Relaxed structures: Pm-3m YB6(110) on P63/mmc Ru(0001)

4 cells of YB6(110) on 15 of Ru(0001), with [001] along [11-20]; the film is strained by +1.1% and −0.9% in the plane and −0.5% along its normal. The learned potential PET-MAD placed the film on the substrate, for up to three pairs of terminations. DFT then relaxed up to 6 Å on each side of the interface, with the rest of the substrate held and the rest of the film rigid, and the same atoms of each slab alone.

The interface (96 B, 90 Ru and 16 Y atoms), relaxed in r2SCAN+rVV10:
202
Lattice="-8.0975 0 0 4.0488 -11.6877 0 0 0 35.84" pbc="T T F"
Ru -4.048 -10.131 6.631
Ru -1.349 -10.131 6.631
Ru 1.35 -10.131 6.631
Ru -2.698 -7.793 6.631
Ru 0.001 -7.793 6.631
Ru 2.7 -7.793 6.631
Ru -4.048 -5.455 6.631
Ru -1.349 -5.455 6.631
Ru 1.35 -5.455 6.631
Ru -5.397 -3.118 6.631
Ru -2.698 -3.118 6.631
Ru 0.001 -3.118 6.631
Ru -6.747 -0.78 6.631
Ru -4.048 -0.78 6.631
Ru -1.349 -0.78 6.631
Ru -2.699 -10.908 8.683
Ru 0 -10.908 8.683
Ru 2.699 -10.908 8.683
Ru -4.049 -8.571 8.683
Ru -1.349 -8.571 8.683
Ru 1.35 -8.571 8.683
Ru -5.398 -6.233 8.683
Ru -2.699 -6.233 8.683
Ru 0 -6.233 8.683
Ru -4.049 -3.896 8.683
Ru -1.349 -3.896 8.683
Ru 1.35 -3.896 8.683
Ru -5.398 -1.558 8.683
Ru -2.699 -1.558 8.683
Ru 0 -1.558 8.683
Ru -4.049 -10.13 10.835
Ru -1.35 -10.13 10.835
Ru 1.349 -10.13 10.835
Ru -2.7 -7.793 10.835
Ru -0.001 -7.793 10.835
Ru 2.699 -7.793 10.835
Ru -4.049 -5.455 10.835
Ru -1.35 -5.455 10.835
Ru 1.349 -5.455 10.835
Ru -5.399 -3.118 10.835
Ru -2.7 -3.118 10.835
Ru -0.001 -3.118 10.835
Ru -6.749 -0.78 10.835
Ru -4.049 -0.78 10.835
Ru -1.35 -0.78 10.835
Ru -5.389 -1.575 12.948
Ru -2.706 -1.575 12.948
Ru 0 -1.578 12.928
Ru -2.705 -10.918 12.96
Ru 0 -10.91 12.963
Ru 2.703 -10.918 12.961
Ru -4.051 -8.571 13.009
Ru -1.362 -8.567 13.001
Ru 1.359 -8.569 12.998
Ru -5.386 -6.236 12.985
Ru -2.707 -6.238 12.983
Ru 0.001 -6.232 12.987
Ru -4.05 -3.933 13.016
Ru -1.353 -3.922 12.994
Ru 1.353 -3.922 12.992
Ru 0.003 -3.09 15.042
Ru -6.767 -0.811 15.025
Ru -1.337 -0.814 15.027
Ru -4.051 -10.118 15.105
Ru -1.348 -10.143 15.067
Ru 1.341 -10.142 15.07
Ru -5.374 -7.769 15.138
Ru -2.728 -7.771 15.137
Ru 0.001 -7.759 15.084
Ru -1.379 -5.465 15.139
Ru 1.371 -5.465 15.139
Ru -5.384 -3.097 15.079
Ru -2.715 -3.1 15.081
Ru -4.048 -0.766 15.052
Ru -4.053 -5.451 15.258
Ru -2.71 -10.96 17.104
Ru 2.7 -10.958 17.103
Ru -0.004 -10.897 17.14
Ru -0.002 -1.539 17.113
Ru -5.408 -1.44 17.115
Ru -2.688 -1.445 17.114
Ru -1.301 -8.595 17.163
Ru 1.303 -8.595 17.164
Ru -0.001 -6.223 17.155
Ru -1.31 -3.876 17.168
Ru 1.313 -3.868 17.169
Ru -5.454 -6.202 17.331
Ru -2.649 -6.202 17.327
Ru -4.051 -8.688 17.517
Ru -4.05 -3.797 17.55
B -5.765 -2.658 18.738
B -2.334 -2.66 18.737
B -2.279 -9.796 18.765
B 2.281 -9.794 18.766
B -2.443 -8.103 18.836
B 2.445 -8.104 18.839
B -5.655 -4.329 18.878
B -2.447 -4.329 18.879
B -2.093 -11.152 19.826
B 2.096 -11.153 19.823
B -5.982 -1.29 19.803
B -2.11 -1.291 19.798
Y -0.001 -8.945 20.03
Y -0.006 -3.464 19.98
B -2.171 -7.066 20.058
B 2.172 -7.064 20.058
B -5.929 -5.366 20.09
B -2.167 -5.367 20.089
B -0.822 -6.226 20.749
B -7.281 -0.487 20.671
B -0.811 -0.487 20.669
B -4.859 -0.287 20.695
B -3.233 -0.288 20.694
Y -4.045 -9.093 20.813
B 0.825 -6.227 20.752
Y -4.05 -3.306 20.832
B -4.853 -6.229 21.091
B -3.242 -6.23 21.091
B -2.077 -11.223 21.627
B 2.084 -11.222 21.623
B -6.026 -1.257 21.616
B -2.067 -1.259 21.61
B -1.945 -7.102 21.785
B 1.949 -7.102 21.786
B -6.152 -5.378 21.805
B -1.942 -5.379 21.805
B -2.047 -10.052 22.821
B 2.056 -10.052 22.82
B -6.051 -2.425 22.815
B -2.04 -2.425 22.813
B -1.965 -8.312 22.86
B 1.973 -8.312 22.86
B -6.125 -4.165 22.87
B -1.964 -4.165 22.87
B -0.802 -9.206 23.722
B 0.811 -9.208 23.72
B -4.855 -9.145 23.712
B -3.234 -9.146 23.711
B -4.856 -3.319 23.711
B -3.234 -3.32 23.709
B -0.802 -3.262 23.724
B 0.809 -3.264 23.724
Y -4.052 -6.247 23.835
Y -0.002 -6.221 23.805
Y -4.054 -0.352 23.768
Y 0.001 -0.441 23.761
B -2.021 -10.03 24.588
B 2.028 -10.03 24.588
B -2.021 -8.279 24.588
B 2.028 -8.279 24.588
B -6.069 -4.186 24.588
B -2.021 -4.186 24.588
B -6.069 -2.435 24.588
B -2.021 -2.435 24.588
B -2.026 -11.197 25.714
B 2.023 -11.197 25.714
B -2.025 -7.114 25.715
B 2.024 -7.114 25.715
B -6.074 -5.353 25.714
B -2.026 -5.353 25.714
B -6.073 -1.27 25.715
B -2.025 -1.27 25.715
B -4.861 -6.233 26.551
B -3.242 -6.233 26.55
B -0.813 -6.233 26.551
B 0.807 -6.233 26.55
B -7.291 -0.389 26.55
B -4.861 -0.389 26.551
B -3.242 -0.389 26.55
B -0.812 -0.389 26.551
Y -4.019 -9.17 26.654
Y 0.029 -9.17 26.654
Y -4.019 -3.326 26.654
Y 0.029 -3.326 26.654
B -2.028 -11.182 27.462
B 2.021 -11.182 27.462
B -2.029 -7.131 27.463
B 2.02 -7.131 27.463
B -6.076 -5.338 27.462
B -2.028 -5.338 27.462
B -6.077 -1.287 27.463
B -2.029 -1.287 27.463
B -2.029 -10.077 28.706
B 2.02 -10.077 28.706
B -2.029 -8.24 28.703
B 2.02 -8.24 28.703
B -6.078 -4.233 28.706
B -2.029 -4.233 28.706
B -6.078 -2.396 28.703
B -2.029 -2.396 28.703
Y -4.058 -6.219 29.003
Y -0.009 -6.219 29.003
Y -4.058 -0.375 29.003
Y -0.009 -0.375 29.003
B -4.814 -9.158 29.27
B -3.292 -9.161 29.274
B -0.766 -9.158 29.27
B 0.756 -9.161 29.274
B -4.814 -3.314 29.27
B -3.292 -3.317 29.274
B -0.766 -3.314 29.27
B 0.757 -3.317 29.274

The strained slab of Pm-3m YB6(110) alone (96 B and 16 Y atoms), relaxed in r2SCAN+rVV10:
112
Lattice="-8.0975 0 0 4.0488 -11.6877 0 0 0 24" pbc="T T F"
B -2.015 -9.898 6.867
B 2.033 -9.898 6.867
B -2.024 -8.412 6.867
B 2.024 -8.412 6.867
B -6.064 -4.054 6.867
B -2.015 -4.054 6.867
B -6.073 -2.568 6.867
B -2.024 -2.568 6.867
B -2.013 -11.212 7.756
B 2.035 -11.212 7.756
B -2.024 -7.097 7.756
B 2.024 -7.097 7.756
B -6.062 -5.368 7.756
B -2.013 -5.368 7.756
B -6.073 -1.254 7.756
B -2.024 -1.254 7.756
Y -4.046 -9.149 8.481
Y 0.003 -9.149 8.481
Y -4.046 -3.304 8.481
Y 0.003 -3.305 8.481
B -4.851 -6.233 8.659
B -3.235 -6.232 8.659
B -0.802 -6.233 8.659
B 0.814 -6.232 8.66
B -7.284 -0.388 8.659
B -4.851 -0.389 8.659
B -3.235 -0.388 8.66
B -0.802 -0.389 8.659
B -2.019 -11.202 9.524
B 2.03 -11.202 9.524
B -2.017 -7.105 9.526
B 2.031 -7.105 9.526
B -6.068 -5.358 9.524
B -2.019 -5.358 9.524
B -6.066 -1.261 9.526
B -2.017 -1.261 9.526
B -2.017 -10.024 10.665
B 2.032 -10.024 10.665
B -2.017 -8.283 10.667
B 2.032 -8.283 10.667
B -6.066 -4.18 10.665
B -2.017 -4.18 10.665
B -6.066 -2.439 10.667
B -2.017 -2.439 10.667
B -4.849 -9.153 11.541
B -3.233 -9.155 11.54
B -0.8 -9.153 11.541
B 0.816 -9.155 11.54
Y -4.046 -6.221 11.52
Y 0.002 -6.222 11.52
B -4.849 -3.309 11.541
B -3.233 -3.311 11.54
B -0.8 -3.309 11.541
B 0.816 -3.311 11.54
Y -4.046 -0.377 11.52
Y 0.002 -0.379 11.52
B -2.017 -10.028 12.406
B 2.032 -10.028 12.406
B -2.017 -8.278 12.406
B 2.032 -8.278 12.406
B -6.066 -4.184 12.406
B -2.017 -4.184 12.406
B -6.066 -2.434 12.406
B -2.017 -2.434 12.406
B -2.022 -11.195 13.532
B 2.027 -11.195 13.532
B -2.021 -7.112 13.533
B 2.028 -7.112 13.533
B -6.071 -5.351 13.532
B -2.022 -5.351 13.532
B -6.07 -1.268 13.533
B -2.021 -1.268 13.533
B -4.858 -6.232 14.368
B -3.239 -6.231 14.368
B -0.809 -6.232 14.368
B 0.81 -6.231 14.368
B -7.287 -0.388 14.368
B -4.858 -0.388 14.368
B -3.239 -0.388 14.368
B -0.809 -0.388 14.368
Y -4.016 -9.169 14.472
Y 0.033 -9.169 14.472
Y -4.016 -3.325 14.472
Y 0.033 -3.325 14.472
B -2.024 -11.181 15.28
B 2.025 -11.181 15.28
B -2.025 -7.13 15.28
B 2.023 -7.13 15.28
B -6.073 -5.337 15.28
B -2.024 -5.337 15.28
B -6.074 -1.286 15.28
B -2.025 -1.286 15.28
B -2.025 -10.075 16.524
B 2.023 -10.075 16.524
B -2.026 -8.239 16.521
B 2.023 -8.239 16.521
B -6.074 -4.231 16.524
B -2.025 -4.231 16.524
B -6.074 -2.395 16.521
B -2.026 -2.395 16.521
Y -4.054 -6.217 16.821
Y -0.006 -6.217 16.821
Y -4.054 -0.373 16.821
Y -0.006 -0.373 16.821
B -4.811 -9.157 17.088
B -3.289 -9.159 17.091
B -0.762 -9.157 17.088
B 0.76 -9.159 17.091
B -4.811 -3.313 17.088
B -3.289 -3.315 17.091
B -0.762 -3.313 17.088
B 0.76 -3.315 17.091

The interface (96 B, 90 Ru and 16 Y atoms), relaxed in r2SCAN+rVV10:
202
Lattice="-8.0975 0 0 4.0488 -11.6877 0 0 0 35.84" pbc="T T F"
Ru -4.048 -10.131 6.527
Ru -1.349 -10.131 6.527
Ru 1.35 -10.131 6.527
Ru -2.698 -7.793 6.527
Ru 0.001 -7.793 6.527
Ru 2.7 -7.793 6.527
Ru -4.048 -5.455 6.527
Ru -1.349 -5.455 6.527
Ru 1.35 -5.455 6.527
Ru -5.397 -3.118 6.527
Ru -2.698 -3.118 6.527
Ru 0.001 -3.118 6.527
Ru -6.747 -0.78 6.527
Ru -4.048 -0.78 6.527
Ru -1.349 -0.78 6.527
Ru -2.699 -10.908 8.579
Ru 0 -10.908 8.579
Ru 2.699 -10.908 8.579
Ru -4.049 -8.571 8.579
Ru -1.349 -8.571 8.579
Ru 1.35 -8.571 8.579
Ru -5.398 -6.233 8.579
Ru -2.699 -6.233 8.579
Ru 0 -6.233 8.579
Ru -4.049 -3.896 8.579
Ru -1.349 -3.896 8.579
Ru 1.35 -3.896 8.579
Ru -5.398 -1.558 8.579
Ru -2.699 -1.558 8.579
Ru 0 -1.558 8.579
Ru -4.049 -10.13 10.731
Ru -1.35 -10.13 10.731
Ru 1.349 -10.13 10.731
Ru -2.7 -7.793 10.731
Ru -0.001 -7.793 10.731
Ru 2.699 -7.793 10.731
Ru -4.049 -5.455 10.731
Ru -1.35 -5.455 10.731
Ru 1.349 -5.455 10.731
Ru -5.399 -3.118 10.731
Ru -2.7 -3.118 10.731
Ru -0.001 -3.118 10.731
Ru -6.749 -0.78 10.731
Ru -4.049 -0.78 10.731
Ru -1.35 -0.78 10.731
Ru -2.7 -10.946 12.839
Ru -0.008 -10.937 12.833
Ru 2.706 -10.938 12.831
Ru -4.045 -8.555 12.876
Ru -1.356 -8.558 12.876
Ru 1.348 -8.546 12.879
Ru -5.399 -6.231 12.892
Ru -2.701 -6.236 12.92
Ru -0.001 -6.232 12.887
Ru -4.05 -3.919 12.9
Ru -1.347 -3.919 12.898
Ru 1.347 -3.919 12.915
Ru -5.407 -1.585 12.855
Ru -2.699 -1.591 12.852
Ru 0.008 -1.584 12.853
Ru -4.023 -10.126 14.893
Ru -1.377 -10.129 14.895
Ru 1.349 -10.103 14.863
Ru -4.048 -0.824 14.918
Ru -1.353 -0.825 14.919
Ru -2.701 -7.792 15.046
Ru -0.01 -7.802 15.009
Ru 2.701 -7.798 15.005
Ru -5.414 -3.115 15.018
Ru -2.702 -3.104 15.006
Ru 0.008 -3.114 15.02
Ru -6.751 -0.803 15.017
Ru -4.042 -5.476 15.087
Ru -1.365 -5.472 15.082
Ru 1.347 -5.439 15.078
Ru 0.037 -10.896 16.811
Ru 2.668 -10.896 16.81
Ru -2.702 -10.885 16.968
Ru -5.44 -6.273 17.119
Ru 0.032 -6.277 17.11
Ru -4.05 -3.814 17.083
Ru -1.358 -3.817 17.085
Ru -4.043 -8.679 17.205
Ru -1.362 -8.678 17.206
Ru 1.341 -8.685 17.24
Ru -5.428 -1.414 17.177
Ru 0.018 -1.416 17.19
Ru -6.756 -3.857 17.338
Ru -2.716 -1.465 17.314
Ru -2.699 -6.242 17.397
B 0.115 -7.839 18.828
B 2.577 -7.849 18.824
B 0.099 -2.66 18.803
B -5.507 -2.646 18.806
B -3.918 -7.536 18.882
B -1.492 -7.543 18.89
B -3.879 -2.388 18.899
B -1.528 -2.381 18.878
Y -0.602 -10.914 19.3
Y 3.296 -10.91 19.302
B -2.702 -8.838 19.318
B -6.757 -1.339 19.268
Y -0.722 -5.051 19.525
Y -4.675 -5.041 19.524
B 1.345 -8.788 19.635
B -2.703 -1.329 19.663
B -2.706 -6.965 19.815
B 1.35 -7.034 19.758
B -6.752 -3.169 19.765
B -2.696 -3.037 19.979
B -2.701 -9.991 20.732
B -6.754 -0.177 20.716
B 1.347 -9.983 20.885
B -2.7 -0.126 20.881
B 1.351 -5.966 21.033
B -2.702 -5.969 21.124
B -2.695 -4.175 21.134
B 1.35 -4.172 21.086
B -3.902 -10.93 21.7
B -1.502 -10.928 21.696
B 0.13 -10.911 21.788
B 2.564 -10.91 21.789
Y -4.787 -7.974 21.774
Y -0.615 -7.984 21.772
Y -4.633 -2.155 21.774
Y -0.761 -2.151 21.766
B -5.535 -5.084 21.962
B -3.916 -5.078 21.999
B -1.482 -5.082 22
B 0.138 -5.088 21.961
B -2.698 -10.042 22.572
B -6.752 -0.136 22.567
B 1.349 -10.037 22.665
B -2.703 -0.106 22.659
B -2.7 -5.953 22.831
B 1.35 -5.964 22.779
B 1.349 -4.226 22.805
B -2.697 -4.235 22.852
B -2.699 -8.907 23.808
B 1.35 -8.888 23.836
B -6.747 -1.27 23.803
B -2.701 -1.271 23.829
B -2.7 -7.161 23.867
B 1.349 -7.149 23.859
B -6.749 -3.024 23.867
B -2.698 -3.015 23.876
B -3.916 -8.002 24.715
B -1.482 -8.002 24.714
B 0.133 -8.002 24.715
B 2.567 -8.002 24.714
B -5.531 -2.159 24.714
B -3.916 -2.159 24.715
B -1.482 -2.159 24.714
B 0.133 -2.159 24.715
Y -0.671 -10.903 24.891
Y 3.377 -10.903 24.891
Y -4.72 -5.06 24.891
Y -0.671 -5.06 24.891
B -2.698 -8.876 25.583
B 1.35 -8.876 25.583
B -2.698 -7.131 25.58
B 1.35 -7.131 25.58
B -6.747 -3.032 25.583
B -2.698 -3.032 25.583
B -6.747 -1.287 25.58
B -2.698 -1.287 25.58
B -2.699 -10.061 26.703
B 1.35 -10.061 26.703
B -2.698 -5.946 26.703
B 1.351 -5.946 26.703
B -2.699 -4.217 26.703
B 1.35 -4.217 26.703
B -6.747 -0.103 26.703
B -2.698 -0.103 26.703
B -3.912 -10.926 27.575
B -1.485 -10.927 27.574
B 0.137 -10.926 27.575
B 2.564 -10.927 27.574
B -5.533 -5.083 27.574
B -3.912 -5.083 27.575
B -1.485 -5.083 27.574
B 0.137 -5.083 27.575
Y -4.73 -7.991 27.751
Y -0.681 -7.991 27.751
Y -4.73 -2.147 27.751
Y -0.681 -2.147 27.751
B -2.697 -10.075 28.489
B 1.351 -10.075 28.489
B -2.701 -5.932 28.493
B 1.348 -5.932 28.493
B -2.697 -4.231 28.489
B 1.351 -4.231 28.489
B -6.749 -0.088 28.493
B -2.701 -0.088 28.493
B -2.7 -8.737 29.344
B 1.349 -8.737 29.344
B -2.702 -7.268 29.349
B 1.347 -7.268 29.349
B -6.748 -2.893 29.344
B -2.7 -2.893 29.344
B -6.751 -1.424 29.349
B -2.702 -1.424 29.349

The strained slab of Pm-3m YB6(110) alone (96 B and 16 Y atoms), relaxed in r2SCAN+rVV10:
112
Lattice="-8.0975 0 0 4.0488 -11.6877 0 0 0 24" pbc="T T F"
B -3.938 -7.973 6.846
B 2.634 -7.98 6.841
B -5.479 -2.321 6.902
B -3.935 -2.3 6.886
B -1.42 -1.977 6.893
B 0.124 -1.967 6.908
B -1.409 -7.991 7.034
B 0.104 -7.987 7.034
Y 3.396 -10.983 7.128
Y -4.705 -5.003 7.126
Y -0.651 -10.656 7.15
Y -0.651 -5.309 7.151
B -2.714 -8.904 7.446
B 1.412 -8.907 7.438
B -2.709 -7.063 7.447
B 1.404 -7.063 7.442
B -2.587 -3.061 7.439
B -2.771 -1.214 7.432
B -6.818 -3.064 7.47
B -6.632 -1.224 7.471
B -2.703 -9.994 8.732
B 1.403 -9.993 8.728
B -2.703 -5.975 8.732
B 1.396 -5.978 8.733
B -2.625 -4.16 8.716
B 1.324 -4.166 8.731
B -6.676 -0.119 8.731
B -2.73 -0.119 8.714
Y -4.69 -7.979 9.525
Y -0.636 -2.216 9.523
Y -4.718 -2.082 9.521
B -3.888 -10.946 9.606
B -1.463 -10.858 9.631
B 0.161 -10.862 9.627
B 2.582 -10.948 9.602
B -1.465 -5.104 9.629
B 0.159 -5.111 9.633
B -5.514 -5.027 9.605
B -3.886 -5.024 9.602
Y -0.66 -7.976 9.677
B -2.701 -10.032 10.484
B 1.405 -10.035 10.48
B -2.707 -5.933 10.483
B 1.396 -5.94 10.485
B -2.658 -4.181 10.471
B 1.361 -4.191 10.48
B -6.711 -0.093 10.48
B -2.697 -0.101 10.469
B -2.688 -8.859 11.61
B 1.389 -8.864 11.611
B -2.691 -7.107 11.611
B 1.386 -7.112 11.611
B -6.729 -3.014 11.608
B -2.669 -3.013 11.607
B -6.719 -1.269 11.607
B -2.683 -1.27 11.606
B -3.892 -7.985 12.479
B -1.458 -7.985 12.478
B 0.157 -7.985 12.479
B 2.591 -7.985 12.478
B -5.507 -2.141 12.478
B -3.892 -2.141 12.479
B -1.458 -2.141 12.478
B 0.156 -2.141 12.479
Y -0.648 -10.886 12.655
Y 3.401 -10.886 12.655
Y -4.696 -5.042 12.655
Y -0.647 -5.042 12.655
B -2.675 -8.858 13.347
B 1.374 -8.858 13.347
B -2.675 -7.113 13.344
B 1.374 -7.113 13.344
B -6.723 -3.014 13.347
B -2.675 -3.014 13.347
B -6.723 -1.269 13.344
B -2.675 -1.269 13.344
B -2.675 -10.043 14.467
B 1.374 -10.043 14.467
B -2.674 -5.929 14.466
B 1.375 -5.929 14.466
B -2.675 -4.2 14.467
B 1.374 -4.2 14.467
B -6.723 -0.085 14.466
B -2.674 -0.085 14.466
B -3.888 -10.909 15.338
B -1.461 -10.909 15.337
B 0.16 -10.909 15.338
B 2.588 -10.909 15.337
B -5.51 -5.065 15.337
B -3.888 -5.065 15.338
B -1.461 -5.065 15.337
B 0.16 -5.065 15.338
Y -4.706 -7.973 15.515
Y -0.658 -7.973 15.515
Y -4.706 -2.13 15.515
Y -0.658 -2.13 15.515
B -2.674 -10.057 16.253
B 1.375 -10.057 16.253
B -2.677 -5.915 16.257
B 1.372 -5.915 16.257
B -2.673 -4.213 16.253
B 1.375 -4.213 16.253
B -6.726 -0.071 16.257
B -2.677 -0.071 16.257
B -2.676 -8.72 17.107
B 1.373 -8.72 17.107
B -2.678 -7.25 17.113
B 1.371 -7.25 17.113
B -6.725 -2.876 17.107
B -2.676 -2.876 17.107
B -6.727 -1.406 17.113
B -2.678 -1.406 17.113
